Relaxed structures from a DFT study of Al substituting for W at the coincidence interface of tetragonal WSi2(110) with Ti-terminated TiN(111)

They can include metastable forms and reference structures, such as a clean host or a free molecule. Learned potentials proposed many of the starting structures, and made any amorphous part.

A periodic cell (AlSi54W26), relaxed in r2SCAN:
81
Lattice="9.6348 0 0 0 9.6348 0 4.8174 4.8174 11.7056" pbc="T T T"
Al 0.002 0.004 0
W 3.216 0.002 0
W 6.417 0.002 0.001
W 0 3.219 0.001
W 3.223 3.226 0
W 6.41 3.226 0
W -0.001 6.419 -0.001
W 3.223 6.413 0
W 6.411 6.413 0
Si 1.644 1.648 1.293
Si 4.816 1.624 1.299
Si 7.988 1.647 1.292
Si 1.621 4.819 1.299
Si 4.817 4.82 1.3
Si 8.012 4.821 1.299
Si 1.643 7.993 1.292
Si 4.817 8.015 1.299
Si 7.99 7.993 1.292
Si 3.215 3.218 2.62
Si 6.419 3.219 2.62
Si 9.634 3.225 2.615
Si 3.215 6.422 2.619
Si 6.419 6.423 2.62
Si 9.635 6.415 2.615
Si 3.221 9.637 2.615
Si 6.412 9.637 2.615
Si 9.635 9.637 2.607
W 1.609 1.611 3.893
W 4.817 1.61 3.907
W 8.026 1.611 3.893
W 4.817 4.821 3.912
W 8.027 4.821 3.907
W 11.242 4.82 3.907
W 1.608 8.029 3.893
W 4.817 8.03 3.907
W 8.026 8.029 3.893
Si 3.209 3.213 5.2
Si 6.425 3.212 5.2
Si 9.634 3.214 5.19
Si 3.209 6.428 5.199
Si 6.425 6.429 5.2
Si 9.635 6.426 5.19
Si 3.211 9.637 5.19
Si 6.424 9.637 5.19
Si 9.634 9.638 5.183
Si 4.817 4.82 6.523
Si 8.028 4.82 6.516
Si 11.241 4.82 6.516
Si 4.817 8.031 6.516
Si 8.027 8.029 6.506
Si 11.243 8.029 6.507
Si 4.817 11.244 6.516
Si 8.027 11.245 6.506
Si 11.243 11.245 6.506
W 9.635 3.212 7.799
W 6.426 6.429 7.813
W 9.635 6.427 7.799
W 12.843 6.428 7.813
W 3.21 9.637 7.799
W 6.425 9.636 7.799
W 9.635 9.637 7.794
W 6.425 12.846 7.813
W 12.843 12.846 7.814
Si 4.816 4.82 9.099
Si 8.039 4.819 9.091
Si 11.23 4.82 9.091
Si 4.817 8.041 9.091
Si 8.033 8.034 9.086
Si 11.236 8.035 9.086
Si 4.817 11.232 9.091
Si 8.033 11.239 9.086
Si 11.237 11.239 9.086
Si 9.634 6.441 10.407
Si 6.463 6.464 10.413
Si 12.807 6.463 10.414
Si 6.439 9.636 10.407
Si 9.634 9.637 10.406
Si 12.83 9.637 10.407
Si 6.462 12.809 10.414
Si 9.635 12.832 10.407
Si 12.808 12.81 10.414

A periodic cell (AlN27Si48Ti36W23), relaxed in r2SCAN with the first 30 atoms held:
135
Lattice="9.0291 0 0 4.4596 7.8509 0 1.1133 0.648 23.2139" pbc="T T T"
N 1.393 0.815 18.825
N 4.409 0.815 18.827
N 7.416 0.819 18.832
N 2.883 3.438 18.827
N 5.902 3.44 18.822
N 8.902 3.415 18.766
N 4.371 6.05 18.832
N 7.362 6.061 18.766
N 10.405 6.061 18.758
Ti 8.887 5.177 19.726
Ti 10.403 2.574 19.937
Ti 7.372 7.781 19.937
Ti 4.415 2.574 20.029
Ti 7.415 2.587 19.98
Ti 5.908 5.177 19.98
Ti 11.872 5.18 19.973
Ti 10.364 7.771 19.973
Ti 13.375 7.789 20.056
Si 8.938 2.495 22.19
Si 11.162 3.832 22.215
Si 6.611 3.853 22.22
Si 6.58 6.546 22.19
Si 11.195 6.52 22.194
Si 8.841 7.819 22.215
W 6.651 1.257 22.339
W 4.374 5.169 22.339
W 8.888 5.178 22.281
W 2.152 1.257 22.361
Si 4.374 2.55 22.499
Si 13.404 7.806 22.52
Si 6.667 1.26 1.333
W 8.914 2.57 1.348
Si 6.66 3.881 1.29
Si 11.164 3.877 1.333
Si 4.385 5.181 1.333
Si 8.892 5.18 1.286
W 6.634 6.488 1.348
Si 8.882 7.798 1.334
Si 2.137 1.248 1.389
W 4.416 2.575 1.373
W 11.133 6.484 1.377
Si 13.413 7.811 1.397
W 1.028 0.603 3.634
W 5.545 0.602 3.631
Si 3.292 1.92 3.618
Si 7.801 1.923 3.614
Si 5.525 3.22 3.612
Si 10.025 3.22 3.611
W 3.258 4.53 3.631
W 7.776 4.529 3.618
Si 5.521 5.839 3.613
Si 10.021 5.836 3.623
Si 7.748 7.133 3.611
Si 12.258 7.139 3.626
Si 2.142 1.25 5.861
Si 6.659 1.256 5.896
W 4.403 2.567 5.889
W 8.917 2.562 5.896
Si 6.666 3.884 5.856
Si 11.171 3.878 5.897
Si 4.378 5.176 5.897
Si 8.883 5.174 5.893
W 6.629 6.494 5.896
W 11.143 6.49 5.901
Si 8.886 7.804 5.898
Si 13.405 7.806 5.899
Si 3.248 1.895 8.068
Si 5.562 3.241 8.089
W 7.76 4.521 8.141
Si 10.037 5.845 8.135
Si 12.245 7.131 8.125
W 1.052 0.616 8.154
W 5.524 0.631 8.197
Si 7.789 1.917 8.192
Si 10.039 3.217 8.196
W 3.274 4.498 8.197
Si 5.511 5.832 8.192
Si 7.752 7.146 8.196
Al 4.406 2.568 10.114
Si 8.908 5.189 10.233
Si 13.364 7.783 10.205
W 8.907 2.576 10.403
W 6.636 6.479 10.403
W 11.135 6.485 10.366
Si 6.752 1.157 10.633
Si 6.683 3.894 10.615
Si 11.12 3.952 10.61
Si 4.336 5.305 10.633
Si 8.925 7.723 10.609
Si 2.018 1.179 10.675
Ti 4.395 2.564 12.74
Ti 8.867 5.166 12.713
Ti 13.401 7.805 12.686
Ti 7.396 2.561 12.805
Ti 10.421 2.562 12.809
Ti 5.875 5.174 12.804
Ti 11.92 5.175 12.825
Ti 7.371 7.804 12.809
Ti 10.382 7.817 12.826
N 2.916 1.702 13.947
N 5.891 1.704 13.945
N 8.916 1.684 13.937
N 4.387 4.288 13.945
N 7.386 4.304 13.935
N 10.407 4.311 13.923
N 5.864 6.928 13.937
N 8.884 6.927 13.923
N 11.902 6.932 13.935
Ti 1.398 0.819 15.125
Ti 4.406 0.827 15.141
Ti 7.425 0.815 15.134
Ti 2.89 3.43 15.141
Ti 5.887 3.431 15.137
Ti 8.907 3.451 15.1
Ti 7.396 6.048 15.101
Ti 10.379 6.046 15.107
Ti 4.371 6.06 15.134
N 8.891 5.18 16.34
N 10.416 2.55 16.368
N 4.4 2.566 16.396
N 7.406 2.551 16.369
N 5.871 5.186 16.369
N 11.916 5.187 16.368
N 7.358 7.804 16.368
N 10.392 7.805 16.368
N 13.388 7.797 16.37
Ti 2.909 1.697 17.642
Ti 8.92 1.693 17.61
Ti 7.373 4.296 17.57
Ti 10.422 4.302 17.573
Ti 5.873 6.926 17.61
Ti 8.884 6.945 17.574
Ti 11.885 6.922 17.62
Ti 5.9 1.692 17.658
Ti 4.382 4.302 17.657

A periodic cell (AlN27Si48Ti36W23), relaxed in r2SCAN with the first 30 atoms held:
135
Lattice="9.0291 0 0 4.4596 7.8509 0 1.1133 0.648 23.2139" pbc="T T T"
N 1.393 0.815 18.825
N 4.409 0.815 18.827
N 7.416 0.819 18.832
N 2.883 3.438 18.827
N 5.902 3.44 18.822
N 8.902 3.415 18.766
N 4.371 6.05 18.832
N 7.362 6.061 18.766
N 10.405 6.061 18.758
Ti 8.887 5.177 19.726
Ti 10.403 2.574 19.937
Ti 7.372 7.781 19.937
Ti 4.415 2.574 20.029
Ti 7.415 2.587 19.98
Ti 5.908 5.177 19.98
Ti 11.872 5.18 19.973
Ti 10.364 7.771 19.973
Ti 13.375 7.789 20.056
Si 8.938 2.495 22.19
Si 11.162 3.832 22.215
Si 6.611 3.853 22.22
Si 6.58 6.546 22.19
Si 11.195 6.52 22.194
Si 8.841 7.819 22.215
W 6.651 1.257 22.339
W 4.374 5.169 22.339
W 8.888 5.178 22.281
W 2.152 1.257 22.361
Si 4.374 2.55 22.499
Si 13.404 7.806 22.52
Si 6.665 1.263 1.335
W 8.913 2.571 1.349
Si 6.659 3.881 1.294
Si 11.163 3.878 1.336
Si 4.383 5.18 1.333
Si 8.889 5.179 1.29
W 6.632 6.489 1.349
Si 8.881 7.8 1.333
Si 2.137 1.251 1.393
W 4.415 2.576 1.377
W 11.132 6.485 1.378
Si 13.413 7.814 1.4
W 1.027 0.609 3.642
W 5.543 0.604 3.632
Si 3.292 1.924 3.634
Si 7.798 1.927 3.618
Si 5.52 3.22 3.631
Si 10.023 3.22 3.616
W 3.256 4.532 3.633
W 7.771 4.527 3.626
Si 5.519 5.839 3.609
Si 10.018 5.838 3.622
Si 7.744 7.136 3.607
Si 12.255 7.141 3.625
Si 2.154 1.261 5.891
Si 6.647 1.259 5.9
W 4.4 2.569 5.907
W 8.912 2.568 5.927
Si 6.647 3.881 5.887
Si 11.178 3.879 5.904
Si 4.369 5.172 5.895
Si 8.88 5.178 5.88
W 6.627 6.495 5.896
W 11.139 6.493 5.889
Si 8.887 7.816 5.895
Si 13.399 7.807 5.886
Si 5.497 5.848 8.138
Si 10.038 5.841 8.126
Si 7.754 7.147 8.126
Si 12.238 7.146 8.117
W 1.042 0.604 8.16
W 5.51 0.601 8.195
Si 3.274 1.921 8.225
Si 7.772 1.914 8.187
Si 5.516 3.216 8.222
Si 10.049 3.225 8.186
W 3.281 4.536 8.191
W 7.748 4.539 8.175
Si 8.995 5.114 10.247
Si 13.309 7.846 10.219
W 4.396 2.569 10.437
W 8.911 2.57 10.382
Al 6.672 6.457 10.434
W 11.137 6.489 10.354
Si 2.061 1.247 10.54
Si 6.692 3.844 10.526
Si 11.166 3.899 10.544
Si 6.7 1.21 10.572
Si 4.309 5.241 10.571
Si 8.96 7.801 10.56
Ti 5.875 5.129 12.706
Ti 8.881 5.171 12.711
Ti 7.399 7.84 12.705
Ti 13.389 7.816 12.68
Ti 7.391 2.562 12.773
Ti 10.446 2.564 12.778
Ti 11.915 5.162 12.807
Ti 10.387 7.818 12.808
Ti 4.405 2.564 13.009
N 8.922 1.696 13.91
N 7.393 4.309 13.911
N 10.396 4.308 13.912
N 5.867 6.931 13.869
N 8.886 6.922 13.907
N 11.898 6.921 13.915
N 2.888 1.672 13.965
N 5.926 1.684 13.971
N 4.392 4.327 13.965
Ti 1.411 0.817 15.111
Ti 7.418 0.815 15.13
Ti 8.907 3.438 15.088
Ti 4.379 6.043 15.118
Ti 10.389 6.047 15.098
Ti 7.374 6.061 15.053
Ti 4.4 0.792 15.156
Ti 2.872 3.437 15.166
Ti 5.916 3.451 15.159
N 8.887 5.181 16.327
N 7.415 2.548 16.369
N 10.409 2.544 16.365
N 4.401 2.564 16.408
N 5.878 5.195 16.361
N 11.915 5.195 16.365
N 7.353 7.794 16.362
N 10.397 7.798 16.369
N 13.393 7.794 16.366
Ti 2.904 1.695 17.647
Ti 8.921 1.695 17.606
Ti 7.374 4.3 17.57
Ti 10.423 4.301 17.573
Ti 5.877 6.925 17.6
Ti 8.883 6.942 17.569
Ti 11.885 6.922 17.615
Ti 5.903 1.691 17.662
Ti 4.38 4.305 17.658

A periodic cell (AlN27Si48Ti36W23), relaxed in r2SCAN with the first 30 atoms held:
135
Lattice="9.0291 0 0 4.4596 7.8509 0 1.1133 0.648 23.2139" pbc="T T T"
N 1.393 0.815 18.825
N 4.409 0.815 18.827
N 7.416 0.819 18.832
N 2.883 3.438 18.827
N 5.902 3.44 18.822
N 8.902 3.415 18.766
N 4.371 6.05 18.832
N 7.362 6.061 18.766
N 10.405 6.061 18.758
Ti 8.887 5.177 19.726
Ti 10.403 2.574 19.937
Ti 7.372 7.781 19.937
Ti 4.415 2.574 20.029
Ti 7.415 2.587 19.98
Ti 5.908 5.177 19.98
Ti 11.872 5.18 19.973
Ti 10.364 7.771 19.973
Ti 13.375 7.789 20.056
Si 8.938 2.495 22.19
Si 11.162 3.832 22.215
Si 6.611 3.853 22.22
Si 6.58 6.546 22.19
Si 11.195 6.52 22.194
Si 8.841 7.819 22.215
W 6.651 1.257 22.339
W 4.374 5.169 22.339
W 8.888 5.178 22.281
W 2.152 1.257 22.361
Si 4.374 2.55 22.499
Si 13.404 7.806 22.52
Si 6.668 1.263 1.335
W 8.916 2.572 1.345
Si 6.661 3.882 1.296
Si 11.166 3.879 1.337
Si 4.388 5.182 1.335
Si 8.893 5.181 1.29
W 6.636 6.49 1.345
Si 8.883 7.8 1.337
Si 2.141 1.251 1.395
W 4.418 2.576 1.373
W 11.134 6.486 1.377
Si 13.416 7.814 1.401
W 1.034 0.607 3.637
W 5.546 0.61 3.627
Si 3.298 1.925 3.636
Si 7.803 1.927 3.615
Si 5.526 3.221 3.631
Si 10.03 3.223 3.612
W 3.265 4.529 3.627
W 7.777 4.532 3.62
Si 5.525 5.841 3.615
Si 10.027 5.841 3.628
Si 7.752 7.137 3.612
Si 12.26 7.141 3.63
Si 2.16 1.262 5.89
Si 6.663 1.257 5.897
W 4.409 2.571 5.919
W 8.923 2.57 5.892
Si 6.66 3.882 5.881
Si 11.18 3.885 5.898
Si 4.379 5.181 5.897
Si 8.889 5.179 5.885
W 6.637 6.497 5.892
W 11.15 6.495 5.886
Si 8.895 7.81 5.898
Si 13.41 7.81 5.895
W 1.048 0.616 8.136
W 7.769 4.527 8.135
Si 12.259 7.14 8.149
W 5.554 0.606 8.188
Si 3.283 1.917 8.219
Si 7.8 1.919 8.17
Si 5.535 3.227 8.214
Si 10.047 3.227 8.171
W 3.265 4.538 8.188
Si 5.516 5.842 8.169
Si 10.041 5.849 8.153
Si 7.763 7.151 8.171
Si 8.88 5.175 10.235
Si 13.416 7.814 10.216
W 4.416 2.576 10.425
W 8.923 2.578 10.38
W 6.643 6.493 10.38
Si 6.68 1.244 10.545
Si 6.689 3.899 10.528
Si 11.205 3.86 10.538
Si 4.376 5.203 10.544
Al 11.121 6.479 10.47
Si 8.885 7.844 10.538
Si 2.102 1.229 10.553
Ti 8.869 5.168 12.71
Ti 13.423 7.818 12.684
Ti 7.377 2.57 12.76
Ti 10.432 2.56 12.771
Ti 5.873 5.154 12.759
Ti 11.905 5.157 12.771
Ti 7.374 7.815 12.771
Ti 10.359 7.814 12.771
Ti 4.397 2.565 12.997
N 8.915 1.696 13.907
N 7.392 4.308 13.915
N 10.393 4.302 13.911
N 5.873 6.922 13.907
N 8.869 6.92 13.911
N 11.905 6.935 13.881
N 2.879 1.681 13.97
N 5.923 1.676 13.958
N 4.378 4.331 13.957
Ti 1.397 0.819 15.125
Ti 7.408 0.812 15.122
Ti 8.905 3.437 15.086
Ti 4.36 6.047 15.123
Ti 7.382 6.054 15.085
Ti 10.39 6.053 15.072
Ti 4.408 0.799 15.153
Ti 2.867 3.445 15.153
Ti 5.904 3.442 15.166
N 8.889 5.179 16.327
N 7.411 2.546 16.364
N 10.407 2.55 16.368
N 4.397 2.564 16.405
N 5.869 5.194 16.364
N 11.908 5.194 16.365
N 7.353 7.798 16.368
N 10.393 7.796 16.365
N 13.384 7.795 16.367
Ti 2.904 1.695 17.649
Ti 8.918 1.692 17.607
Ti 7.371 4.295 17.57
Ti 10.421 4.304 17.57
Ti 5.872 6.925 17.607
Ti 8.885 6.943 17.57
Ti 11.883 6.921 17.61
Ti 5.904 1.691 17.66
Ti 4.383 4.305 17.66

A periodic cell (AlN27Si48Ti36W23), relaxed in r2SCAN with the first 30 atoms held:
135
Lattice="9.0291 0 0 4.4596 7.8509 0 1.1133 0.648 23.2139" pbc="T T T"
N 1.393 0.815 18.825
N 4.409 0.815 18.827
N 7.416 0.819 18.832
N 2.883 3.438 18.827
N 5.902 3.44 18.822
N 8.902 3.415 18.766
N 4.371 6.05 18.832
N 7.362 6.061 18.766
N 10.405 6.061 18.758
Ti 8.887 5.177 19.726
Ti 10.403 2.574 19.937
Ti 7.372 7.781 19.937
Ti 4.415 2.574 20.029
Ti 7.415 2.587 19.98
Ti 5.908 5.177 19.98
Ti 11.872 5.18 19.973
Ti 10.364 7.771 19.973
Ti 13.375 7.789 20.056
Si 8.938 2.495 22.19
Si 11.162 3.832 22.215
Si 6.611 3.853 22.22
Si 6.58 6.546 22.19
Si 11.195 6.52 22.194
Si 8.841 7.819 22.215
W 6.651 1.257 22.339
W 4.374 5.169 22.339
W 8.888 5.178 22.281
W 2.152 1.257 22.361
Si 4.374 2.55 22.499
Si 13.404 7.806 22.52
Si 6.667 1.261 1.324
W 8.915 2.57 1.346
Si 6.658 3.879 1.286
Si 11.165 3.876 1.331
Si 4.385 5.179 1.329
Si 8.891 5.179 1.281
W 6.633 6.487 1.346
Si 8.881 7.798 1.325
Si 2.139 1.249 1.386
W 4.413 2.578 1.372
W 11.135 6.479 1.375
Si 13.415 7.812 1.392
W 1.031 0.604 3.629
W 5.544 0.602 3.604
Si 3.294 1.917 3.619
Si 7.798 1.922 3.606
Si 5.526 3.216 3.615
Si 10.023 3.216 3.605
W 3.26 4.526 3.649
W 7.771 4.527 3.612
Si 5.524 5.839 3.607
Si 10.015 5.835 3.606
Si 7.748 7.134 3.604
Si 12.26 7.141 3.608
Si 6.642 1.24 5.861
Si 2.156 1.258 5.871
W 4.41 2.552 5.908
W 8.903 2.559 5.887
Si 6.651 3.875 5.864
Si 11.166 3.868 5.899
Si 4.386 5.175 5.898
Si 8.881 5.174 5.863
W 6.639 6.5 5.888
W 11.142 6.491 5.87
Si 8.906 7.811 5.863
Si 13.403 7.805 5.87
W 1.034 0.617 8.13
W 7.757 4.53 8.131
Si 10.052 5.82 8.099
Si 12.26 7.106 8.092
Si 7.801 1.936 8.164
Si 3.24 1.957 8.205
Si 10.027 3.226 8.177
Si 5.5 3.273 8.203
W 3.256 4.529 8.159
Si 5.506 5.847 8.178
Si 7.728 7.146 8.167
Al 5.522 0.643 8.359
Si 8.907 5.217 10.227
Si 13.35 7.805 10.201
W 11.114 6.524 10.326
W 4.407 2.546 10.379
W 8.898 2.581 10.384
W 6.637 6.502 10.385
Si 6.674 3.895 10.541
Si 11.138 3.923 10.521
Si 4.35 5.268 10.542
Si 2.078 1.223 10.565
Si 6.728 1.211 10.715
Si 8.888 7.772 10.691
Ti 8.871 5.188 12.701
Ti 13.401 7.816 12.667
Ti 7.397 2.579 12.809
Ti 10.434 2.573 12.769
Ti 5.874 5.172 12.769
Ti 11.917 5.164 12.791
Ti 7.368 7.823 12.807
Ti 10.383 7.799 12.86
Ti 4.411 2.555 12.963
N 8.921 1.698 13.917
N 7.389 4.321 13.934
N 10.405 4.311 13.916
N 5.868 6.923 13.914
N 11.902 6.922 13.919
N 2.887 1.689 13.968
N 5.929 1.684 13.981
N 4.385 4.327 13.954
N 8.872 6.925 13.951
Ti 1.398 0.829 15.129
Ti 7.421 0.819 15.149
Ti 8.91 3.445 15.088
Ti 10.387 6.044 15.107
Ti 4.363 6.054 15.13
Ti 7.384 6.052 15.095
Ti 4.406 0.812 15.17
Ti 2.878 3.435 15.152
Ti 5.902 3.443 15.161
N 8.889 5.179 16.335
N 4.399 2.568 16.409
N 7.413 2.552 16.373
N 10.41 2.552 16.37
N 5.871 5.193 16.372
N 11.913 5.192 16.371
N 7.351 7.801 16.375
N 10.397 7.798 16.378
N 13.39 7.796 16.375
Ti 8.92 1.694 17.61
Ti 7.376 4.297 17.575
Ti 10.422 4.302 17.573
Ti 5.871 6.926 17.609
Ti 8.884 6.945 17.578
Ti 11.888 6.924 17.62
Ti 2.906 1.697 17.65
Ti 5.902 1.692 17.665
Ti 4.381 4.305 17.66

A periodic cell (AlN27Si48Ti36W23), relaxed in r2SCAN with the first 30 atoms held:
135
Lattice="9.0291 0 0 4.4596 7.8509 0 1.1133 0.648 23.2139" pbc="T T T"
N 1.393 0.815 18.825
N 4.409 0.815 18.827
N 7.416 0.819 18.832
N 2.883 3.438 18.827
N 5.902 3.44 18.822
N 8.902 3.415 18.766
N 4.371 6.05 18.832
N 7.362 6.061 18.766
N 10.405 6.061 18.758
Ti 8.887 5.177 19.726
Ti 10.403 2.574 19.937
Ti 7.372 7.781 19.937
Ti 4.415 2.574 20.029
Ti 7.415 2.587 19.98
Ti 5.908 5.177 19.98
Ti 11.872 5.18 19.973
Ti 10.364 7.771 19.973
Ti 13.375 7.789 20.056
Si 8.938 2.495 22.19
Si 11.162 3.832 22.215
Si 6.611 3.853 22.22
Si 6.58 6.546 22.19
Si 11.195 6.52 22.194
Si 8.841 7.819 22.215
W 6.651 1.257 22.339
W 4.374 5.169 22.339
W 8.888 5.178 22.281
W 2.152 1.257 22.361
Si 4.374 2.55 22.499
Si 13.404 7.806 22.52
Si 6.665 1.262 1.328
W 8.911 2.574 1.349
Si 6.659 3.881 1.29
Si 11.163 3.878 1.329
Si 4.385 5.18 1.328
Si 8.89 5.179 1.284
W 6.635 6.484 1.349
Si 8.881 7.799 1.329
Si 2.137 1.249 1.384
W 4.417 2.576 1.375
W 11.131 6.484 1.377
Si 13.414 7.812 1.39
W 1.029 0.605 3.619
W 5.542 0.604 3.623
Si 3.295 1.924 3.621
Si 7.796 1.921 3.605
Si 5.52 3.219 3.626
Si 10.029 3.22 3.602
W 3.257 4.529 3.624
W 7.771 4.529 3.648
Si 5.516 5.839 3.605
Si 10.02 5.838 3.622
Si 7.748 7.139 3.602
Si 12.254 7.138 3.615
Si 2.158 1.262 5.83
Si 13.398 7.804 5.837
Si 6.651 1.257 5.887
W 8.924 2.548 5.907
W 4.393 2.563 5.898
Si 6.642 3.872 5.891
Si 11.175 3.877 5.891
Si 4.372 5.172 5.887
Si 8.889 5.18 5.888
W 6.618 6.51 5.907
W 11.148 6.495 5.877
Si 8.885 7.811 5.891
Al 1.079 0.633 8.108
W 7.761 4.524 8.141
Si 10.044 5.852 8.123
Si 12.246 7.134 8.124
W 5.549 0.61 8.166
Si 3.299 1.927 8.222
Si 7.76 1.951 8.173
Si 5.513 3.215 8.226
Si 10.025 3.263 8.184
W 3.265 4.533 8.167
Si 5.523 5.793 8.173
Si 7.783 7.114 8.183
Si 8.922 5.2 10.239
Si 13.396 7.804 10.218
W 4.383 2.557 10.44
W 8.929 2.55 10.359
W 6.621 6.514 10.359
W 11.147 6.494 10.361
Si 6.675 3.891 10.525
Si 2.079 1.216 10.649
Si 6.712 1.196 10.571
Si 11.151 3.908 10.552
Si 4.35 5.256 10.571
Si 8.9 7.776 10.551
Ti 8.878 5.173 12.701
Ti 13.408 7.81 12.682
Ti 7.38 2.57 12.767
Ti 10.445 2.569 12.796
Ti 5.875 5.157 12.767
Ti 11.917 5.172 12.805
Ti 7.389 7.822 12.796
Ti 10.378 7.816 12.806
Ti 4.4 2.567 13
N 8.919 1.7 13.91
N 7.391 4.307 13.922
N 10.405 4.316 13.923
N 5.879 6.923 13.911
N 8.888 6.923 13.923
N 11.899 6.931 13.911
N 2.885 1.684 13.981
N 5.927 1.686 13.97
N 4.389 4.33 13.97
Ti 1.403 0.822 15.132
Ti 7.42 0.821 15.13
Ti 8.907 3.442 15.086
Ti 4.374 6.054 15.131
Ti 7.389 6.052 15.085
Ti 10.389 6.052 15.093
Ti 4.408 0.807 15.17
Ti 2.875 3.441 15.17
Ti 5.913 3.447 15.163
N 8.891 5.18 16.333
N 10.409 2.55 16.371
N 4.402 2.567 16.412
N 7.415 2.551 16.37
N 5.876 5.194 16.37
N 11.914 5.197 16.372
N 7.354 7.799 16.371
N 10.399 7.8 16.372
N 13.388 7.798 16.372
Ti 8.92 1.694 17.608
Ti 7.374 4.297 17.575
Ti 10.423 4.304 17.575
Ti 5.874 6.926 17.608
Ti 8.885 6.944 17.576
Ti 11.886 6.923 17.616
Ti 2.905 1.696 17.653
Ti 5.903 1.691 17.662
Ti 4.383 4.304 17.662

A slab (AlN27Si48Ti36W23, net moment 5.4 μB), relaxed in r2SCAN with the first 30 atoms held:
135
Lattice="9.0291 0 0 4.4596 7.8509 0 0 0 33.88" pbc="T T F"
N 1.391 0.818 12.52
N 4.408 0.818 12.522
N 7.414 0.821 12.527
N 2.881 3.44 12.522
N 5.901 3.442 12.517
N 8.901 3.417 12.461
N 4.369 6.053 12.527
N 7.361 6.063 12.461
N 10.404 6.063 12.454
Ti 8.886 5.18 13.422
Ti 10.402 2.576 13.632
Ti 7.371 7.783 13.632
Ti 4.413 2.576 13.725
Ti 7.414 2.59 13.675
Ti 5.907 5.179 13.675
Ti 11.871 5.183 13.668
Ti 10.363 7.774 13.668
Ti 13.374 7.792 13.751
Si 8.937 2.497 15.885
Si 11.16 3.834 15.91
Si 6.61 3.855 15.916
Si 6.579 6.549 15.885
Si 11.193 6.523 15.89
Si 8.839 7.822 15.91
W 6.65 1.259 16.034
W 4.373 5.172 16.034
W 8.887 5.18 15.976
W 2.151 1.26 16.056
Si 4.372 2.553 16.194
Si 13.402 7.808 16.215
Ti 4.403 2.57 6.504
Ti 7.402 2.569 6.503
Ti 10.422 2.563 6.504
Ti 5.883 5.179 6.503
Ti 8.899 5.187 6.504
Ti 11.905 5.185 6.503
Ti 7.37 7.808 6.504
Ti 10.382 7.802 6.503
Ti 13.394 7.804 6.501
N 2.9 1.696 7.611
N 5.909 1.693 7.612
N 8.916 1.693 7.607
N 4.384 4.313 7.612
N 7.395 4.312 7.606
N 10.406 4.31 7.605
N 5.869 6.928 7.608
N 8.88 6.931 7.604
N 11.896 6.931 7.609
Ti 1.398 0.821 8.82
Ti 4.408 0.823 8.82
Ti 7.418 0.823 8.826
Ti 2.886 3.438 8.82
Ti 5.894 3.438 8.82
Ti 8.904 3.436 8.802
Ti 4.372 6.056 8.826
Ti 7.379 6.057 8.802
Ti 10.393 6.057 8.802
N 8.891 5.183 10.043
N 4.398 2.567 10.084
N 7.403 2.555 10.064
N 10.417 2.555 10.064
N 5.872 5.187 10.064
N 11.913 5.187 10.065
N 7.36 7.807 10.064
N 10.388 7.808 10.065
N 13.386 7.799 10.071
Ti 2.905 1.699 11.334
Ti 5.899 1.695 11.348
Ti 8.918 1.697 11.312
Ti 4.381 4.304 11.348
Ti 7.373 4.299 11.268
Ti 10.42 4.304 11.269
Ti 5.874 6.928 11.312
Ti 8.883 6.946 11.269
Ti 11.88 6.922 11.316
Si 5.533 0.597 18.246
Si 7.78 1.912 18.245
Si 3.246 4.528 18.246
Si 7.772 4.531 18.203
Si 5.498 5.832 18.245
Si 10.005 5.831 18.201
Si 1.035 0.61 18.311
Si 3.25 1.899 18.301
W 5.529 3.225 18.282
W 10.026 3.22 18.255
W 7.745 7.139 18.255
W 12.245 7.134 18.285
W 2.141 1.254 20.546
W 6.658 1.251 20.537
Si 4.402 2.569 20.534
Si 8.911 2.573 20.525
Si 6.64 3.872 20.529
Si 11.14 3.872 20.522
W 4.37 5.183 20.537
W 8.888 5.181 20.528
Si 6.632 6.489 20.525
Si 11.135 6.488 20.543
Si 8.862 7.785 20.522
Si 13.37 7.789 20.545
Si 1.024 0.603 22.812
Si 5.538 0.602 22.805
Si 3.258 1.903 22.797
Si 7.775 1.905 22.805
W 5.516 3.218 22.784
W 10.029 3.216 22.803
Si 3.253 4.529 22.805
Si 7.776 4.533 22.788
Si 5.49 5.83 22.805
Si 10 5.828 22.805
W 7.744 7.143 22.803
W 12.257 7.141 22.825
Si 4.393 2.564 25.013
Si 6.638 3.871 25.011
W 2.162 1.265 25.055
W 6.644 1.276 25.083
Si 8.916 2.564 25.097
Si 11.142 3.87 25.097
W 4.385 5.157 25.083
W 8.868 5.168 25.054
Si 6.627 6.496 25.097
Si 11.136 6.489 25.093
Si 8.862 7.787 25.097
Si 13.38 7.795 25.094
W 10.029 3.217 27.23
W 7.744 7.142 27.23
W 12.258 7.142 27.214
Al 5.515 3.217 27.257
Si 5.592 0.494 27.41
Si 1.053 0.62 27.395
Si 7.844 1.804 27.41
Si 3.191 1.864 27.39
Si 3.185 4.63 27.41
Si 7.839 4.569 27.389
Si 9.976 5.813 27.395
Si 5.436 5.94 27.41
